Relaxed structures from a DFT study of these cases:
- WF6 adsorbed on Cu2O(100) with 5.6 bridging OH per nm² (a model of copper's native oxide)
- the reaction O-H* + WF6 → O-WF5* + HF on Cu2O(100) with 5.6 bridging OH per nm² (a model of copper's native oxide)
- the reaction WF6 → WF5* + F* (with one of the surface's OH pulled off it and onto the W in the product's settled form, so that the unit has no bond to the surface) on Cu2O(100) with 5.6 bridging OH per nm² (a model of copper's native oxide)

They can include metastable forms and reference structures, such as a clean host or a free molecule. Learned potentials proposed many of the starting structures, and made any amorphous part.

A slab (Cu64H16O40), relaxed in r2SCAN+rVV10 with the first 56 atoms held:
120
Lattice="11.9648 0 0 0 11.9648 0 0 0 27.5" pbc="T T F"
H 2.984 0.804 6.008
H 8.967 0.816 6.012
H 5.975 3.802 6.002
H 11.955 3.81 6.005
H 2.991 6.791 6.003
H 8.97 6.787 6
H -0.001 9.783 6.015
H 5.982 9.79 6.003
O 5.976 2.989 6.521
O 11.957 2.994 6.521
O 2.989 5.976 6.522
O 8.971 5.975 6.521
O 5.98 8.975 6.521
O 11.962 8.967 6.53
O 2.984 11.954 6.526
O 8.966 11.963 6.525
Cu 1.565 0.014 7.71
Cu 4.402 0.014 7.711
Cu 7.549 0.019 7.712
Cu 10.384 0.017 7.71
Cu 1.411 3.013 7.706
Cu 4.558 3.011 7.706
Cu 7.394 3.013 7.707
Cu 10.54 3.014 7.707
Cu 1.57 6.001 7.706
Cu 4.406 5.999 7.708
Cu 7.552 5.999 7.706
Cu 10.388 6.001 7.708
Cu 1.416 8.988 7.714
Cu 4.563 8.997 7.706
Cu 7.397 8.995 7.708
Cu 10.542 8.988 7.713
O 5.975 0.001 8.656
O 2.984 2.988 8.651
O 8.967 2.99 8.653
O 5.98 5.982 8.652
O 11.962 5.983 8.652
O 2.992 8.972 8.655
O 8.968 8.971 8.656
O 11.957 11.963 8.655
Cu 2.983 1.487 9.714
Cu 5.978 1.505 9.71
Cu 8.969 1.488 9.714
Cu 11.958 1.503 9.708
Cu 2.985 4.491 9.708
Cu 5.98 4.481 9.716
Cu 8.97 4.493 9.71
Cu 11.96 4.482 9.714
Cu 2.989 7.469 9.715
Cu 5.978 7.486 9.708
Cu 8.969 7.469 9.718
Cu 11.961 7.485 9.71
Cu 2.986 10.476 9.71
Cu 5.977 10.464 9.718
Cu 8.969 10.476 9.71
Cu 11.958 10.46 9.715
O 5.974 2.99 10.793
O 11.946 2.99 10.79
O 2.996 5.977 10.79
O 8.978 5.977 10.792
O 5.975 8.971 10.791
O 11.96 8.97 10.79
O 2.991 11.962 10.792
O 8.98 11.962 10.79
Cu 1.473 2.987 11.864
Cu 4.477 2.985 11.862
Cu 7.462 2.987 11.871
Cu 10.458 2.984 11.873
Cu 1.508 5.977 11.866
Cu 4.492 5.979 11.86
Cu 7.491 5.976 11.872
Cu 10.47 5.973 11.867
Cu 1.488 8.965 11.861
Cu 4.488 8.968 11.871
Cu 7.471 8.968 11.86
Cu 10.473 8.971 11.866
Cu 1.505 11.957 11.873
Cu 4.488 11.956 11.859
Cu 7.489 11.96 11.864
Cu 10.468 11.963 11.872
O 2.974 2.979 12.927
O 8.959 2.986 12.937
O 0.009 5.976 12.927
O 5.989 5.982 12.929
O 2.984 8.965 12.927
O 8.972 8.968 12.922
O 0.005 11.963 12.933
O 5.988 11.954 12.923
Cu 3.019 1.411 13.882
Cu 8.955 1.413 13.882
Cu 0.014 1.57 13.878
Cu 5.975 1.561 13.87
Cu 0.018 4.404 13.874
Cu 5.966 4.408 13.874
Cu 3.024 4.551 13.877
Cu 8.98 4.56 13.88
Cu 3.005 7.388 13.866
Cu 8.994 7.4 13.873
Cu 0.01 7.549 13.873
Cu 5.996 7.555 13.876
Cu 0.01 10.389 13.877
Cu 5.999 10.382 13.872
Cu 3 10.543 13.867
Cu 8.975 10.535 13.876
O 6.003 2.983 15.049
O 11.957 2.989 15.062
O 3.009 5.973 15.06
O 8.952 5.985 15.055
O 5.958 8.97 15.064
O 11.939 8.967 15.058
O 3.008 11.954 15.065
O 8.905 11.952 15.054
H 9.686 0 15.621
H 0.804 2.986 15.584
H 5.205 2.977 15.589
H 3.835 6.003 15.558
H 9.748 5.979 15.599
H 0.778 8.966 15.592
H 6.764 8.97 15.595
H 3.837 11.922 15.56

A slab (Cu64F5H15O40W), relaxed in r2SCAN+rVV10 with the first 56 atoms held:
125
Lattice="11.9648 0 0 0 11.9648 0 0 0 27.5" pbc="T T F"
H 2.984 0.804 6.008
H 8.967 0.816 6.012
H 5.975 3.802 6.002
H 11.955 3.81 6.005
H 2.991 6.791 6.003
H 8.97 6.787 6
H -0.001 9.783 6.015
H 5.982 9.79 6.003
O 5.976 2.989 6.521
O 11.957 2.994 6.521
O 2.989 5.976 6.522
O 8.971 5.975 6.521
O 5.98 8.975 6.521
O 11.962 8.967 6.53
O 2.984 11.954 6.526
O 8.966 11.963 6.525
Cu 1.565 0.014 7.71
Cu 4.402 0.014 7.711
Cu 7.549 0.019 7.712
Cu 10.384 0.017 7.71
Cu 1.411 3.013 7.706
Cu 4.558 3.011 7.706
Cu 7.394 3.013 7.707
Cu 10.54 3.014 7.707
Cu 1.57 6.001 7.706
Cu 4.406 5.999 7.708
Cu 7.552 5.999 7.706
Cu 10.388 6.001 7.708
Cu 1.416 8.988 7.714
Cu 4.563 8.997 7.706
Cu 7.397 8.995 7.708
Cu 10.542 8.988 7.713
O 5.975 0.001 8.656
O 2.984 2.988 8.651
O 8.967 2.99 8.653
O 5.98 5.982 8.652
O 11.962 5.983 8.652
O 2.992 8.972 8.655
O 8.968 8.971 8.656
O 11.957 11.963 8.655
Cu 2.983 1.487 9.714
Cu 5.978 1.505 9.71
Cu 8.969 1.488 9.714
Cu 11.958 1.503 9.708
Cu 2.985 4.491 9.708
Cu 5.98 4.481 9.716
Cu 8.97 4.493 9.71
Cu 11.96 4.482 9.714
Cu 2.989 7.469 9.715
Cu 5.978 7.486 9.708
Cu 8.969 7.469 9.718
Cu 11.961 7.485 9.71
Cu 2.986 10.476 9.71
Cu 5.977 10.464 9.718
Cu 8.969 10.476 9.71
Cu 11.958 10.46 9.715
O 5.97 2.989 10.792
O 11.949 2.99 10.79
O 3.001 5.977 10.788
O 8.957 5.978 10.792
O 0.002 8.97 10.793
O 5.98 8.971 10.789
O 2.995 11.962 10.786
O 8.947 11.962 10.791
Cu 1.491 11.963 11.838
Cu 10.455 11.963 11.846
Cu 1.476 3.008 11.869
Cu 4.476 3.001 11.862
Cu 7.453 2.977 11.876
Cu 10.449 2.988 11.862
Cu 1.506 5.981 11.856
Cu 4.484 5.977 11.874
Cu 7.474 5.969 11.879
Cu 10.451 5.98 11.866
Cu 1.497 8.956 11.867
Cu 4.491 8.957 11.865
Cu 7.467 8.971 11.87
Cu 10.469 8.966 11.862
Cu 4.457 11.954 11.896
Cu 7.466 11.959 11.884
O 0 0 12.9
O 2.981 2.976 12.934
O 8.951 2.976 12.933
O 0.004 5.99 12.908
O 5.978 5.967 12.946
O 3 8.996 12.934
O 8.97 8.972 12.926
O 5.964 11.946 12.946
Cu 2.9 1.304 13.732
Cu 2.86 10.653 13.749
Cu 11.917 1.593 13.83
Cu 11.939 10.381 13.842
Cu 9.056 1.414 13.891
Cu 5.889 1.537 13.906
Cu 5.896 4.402 13.902
Cu 11.949 4.437 13.878
Cu 8.937 4.549 13.879
Cu 2.973 4.553 13.882
Cu 2.954 7.417 13.874
Cu 8.946 7.402 13.878
Cu 0.007 7.539 13.886
Cu 5.94 7.536 13.894
Cu 5.927 10.385 13.903
Cu 9.065 10.529 13.888
O 11.834 3.004 15.017
O 2.864 5.988 15.04
O 8.846 5.978 15.041
O 11.863 8.972 15.03
O 2.704 0.003 15.065
O 5.918 2.966 15.057
O 5.815 8.961 15.059
O 9.09 11.951 15.052
H 9.895 11.956 15.586
H 0.589 2.959 15.66
H 5.17 2.958 15.666
H 3.604 6.015 15.658
H 9.591 5.968 15.654
H 0.617 9.014 15.674
H 6.543 8.973 15.692
F 0.285 0.038 16.175
F 2.029 1.915 16.746
W 2.077 0.032 16.778
F 1.989 10.125 16.832
F 3.769 0.048 17.521
F 1.373 0.087 18.513

A slab (Cu64F5H15O40W), relaxed in r2SCAN+rVV10 with the first 56 atoms held:
125
Lattice="11.9648 0 0 0 11.9648 0 0 0 27.5" pbc="T T F"
H 2.984 0.804 6.008
H 8.967 0.816 6.012
H 5.975 3.802 6.002
H 11.955 3.81 6.005
H 2.991 6.791 6.003
H 8.97 6.787 6
H -0.001 9.783 6.015
H 5.982 9.79 6.003
O 5.976 2.989 6.521
O 11.957 2.994 6.521
O 2.989 5.976 6.522
O 8.971 5.975 6.521
O 5.98 8.975 6.521
O 11.962 8.967 6.53
O 2.984 11.954 6.526
O 8.966 11.963 6.525
Cu 1.565 0.014 7.71
Cu 4.402 0.014 7.711
Cu 7.549 0.019 7.712
Cu 10.384 0.017 7.71
Cu 1.411 3.013 7.706
Cu 4.558 3.011 7.706
Cu 7.394 3.013 7.707
Cu 10.54 3.014 7.707
Cu 1.57 6.001 7.706
Cu 4.406 5.999 7.708
Cu 7.552 5.999 7.706
Cu 10.388 6.001 7.708
Cu 1.416 8.988 7.714
Cu 4.563 8.997 7.706
Cu 7.397 8.995 7.708
Cu 10.542 8.988 7.713
O 5.975 0.001 8.656
O 2.984 2.988 8.651
O 8.967 2.99 8.653
O 5.98 5.982 8.652
O 11.962 5.983 8.652
O 2.992 8.972 8.655
O 8.968 8.971 8.656
O 11.957 11.963 8.655
Cu 2.983 1.487 9.714
Cu 5.978 1.505 9.71
Cu 8.969 1.488 9.714
Cu 11.958 1.503 9.708
Cu 2.985 4.491 9.708
Cu 5.98 4.481 9.716
Cu 8.97 4.493 9.71
Cu 11.96 4.482 9.714
Cu 2.989 7.469 9.715
Cu 5.978 7.486 9.708
Cu 8.969 7.469 9.718
Cu 11.961 7.485 9.71
Cu 2.986 10.476 9.71
Cu 5.977 10.464 9.718
Cu 8.969 10.476 9.71
Cu 11.958 10.46 9.715
O 5.978 2.989 10.791
O 11.933 2.989 10.787
O 2.986 5.977 10.792
O 8.979 5.978 10.795
O 5.965 8.971 10.79
O 11.948 8.971 10.791
O 3.003 11.963 10.786
O 8.982 11.962 10.79
Cu 1.46 3.018 11.858
Cu 4.475 3.018 11.85
Cu 7.464 2.989 11.872
Cu 10.441 2.994 11.863
Cu 1.497 5.987 11.874
Cu 4.479 5.971 11.87
Cu 7.489 5.967 11.877
Cu 10.462 5.989 11.889
Cu 4.463 8.939 11.85
Cu 1.473 8.951 11.863
Cu 7.452 8.96 11.869
Cu 10.457 8.963 11.865
Cu 7.492 11.95 11.866
Cu 1.519 11.962 11.866
Cu 4.495 11.957 11.858
Cu 10.475 11.956 11.867
O 2.968 3.011 12.908
O 8.954 2.999 12.941
O 0.006 6.005 12.948
O 5.984 5.959 12.933
O 2.971 8.967 12.926
O 8.956 8.958 12.923
O 5.991 11.934 12.926
O 0.021 11.955 12.922
Cu 3.037 1.338 13.694
Cu 3.027 10.621 13.748
Cu 8.948 1.422 13.879
Cu 5.955 1.535 13.878
Cu 11.87 1.561 13.862
Cu 5.918 4.405 13.909
Cu 11.909 4.434 13.895
Cu 2.963 4.565 13.889
Cu 8.933 4.569 13.894
Cu 2.941 7.397 13.884
Cu 8.934 7.403 13.892
Cu 5.868 7.52 13.887
Cu 0.013 7.564 13.919
Cu 5.85 10.379 13.884
Cu 11.946 10.403 13.895
Cu 8.962 10.52 13.878
O 3.026 0.017 15.006
O 5.992 2.957 15.035
O 11.728 2.987 15.013
O 5.615 8.951 15.019
O 8.86 11.949 15.028
O 2.854 5.98 15.069
O 8.83 5.99 15.067
O 11.867 8.996 15.073
H 0.431 2.91 15.706
H 5.285 2.881 15.689
H 3.606 6.003 15.672
H 9.577 5.986 15.677
H 0.621 9.052 15.716
H 9.589 11.957 15.659
H 6.226 8.985 15.764
F 1.42 1.276 16.699
W 2.924 0.154 16.824
F 3.997 1.697 16.825
F 1.809 10.616 16.894
F 4.433 11.073 17.084
F 2.758 0.298 18.685
